Relaxed crystal structures

Be2B2O5 (Pbcn), relaxed in r2SCAN:
{"group": "Pbcn", "cell": {"a": 12.808, "b": 4.704, "c": 4.258}, "sites": [["B", "8d", 0.0935, 0.8462, 0.828], ["Be", "8d", 0.1945, 0.3311, 0.8291], ["O", "4c", 0, 0.2833, 0.25], ["O", "8d", 0.1114, 0.8755, 0.1731], ["O", "8d", 0.1902, 0.3332, 0.2154]]}

Be2B2O5 (Cc), relaxed in r2SCAN:
{"group": "Cc", "cell": {"a": 4.543, "b": 12.942, "c": 4.577, "beta": 111.37}, "sites": [["B", "4a", 0.0047, 0.0503, -0.0085], ["B", "4a", 0.0001, 0.2487, 0.0008], ["Be", "4a", 0.0021, 0.344, 0.5115], ["Be", "4a", 0.0088, 0.4442, -0.0036], ["O", "4a", 0.1285, 0.0312, 0.3365], ["O", "4a", 0.1182, 0.1497, 0.9171], ["O", "4a", 0.1403, 0.2563, 0.3588], ["O", "4a", 0.1018, 0.3387, 0.8793], ["O", "4a", 0.153, 0.4521, 0.3818]]}
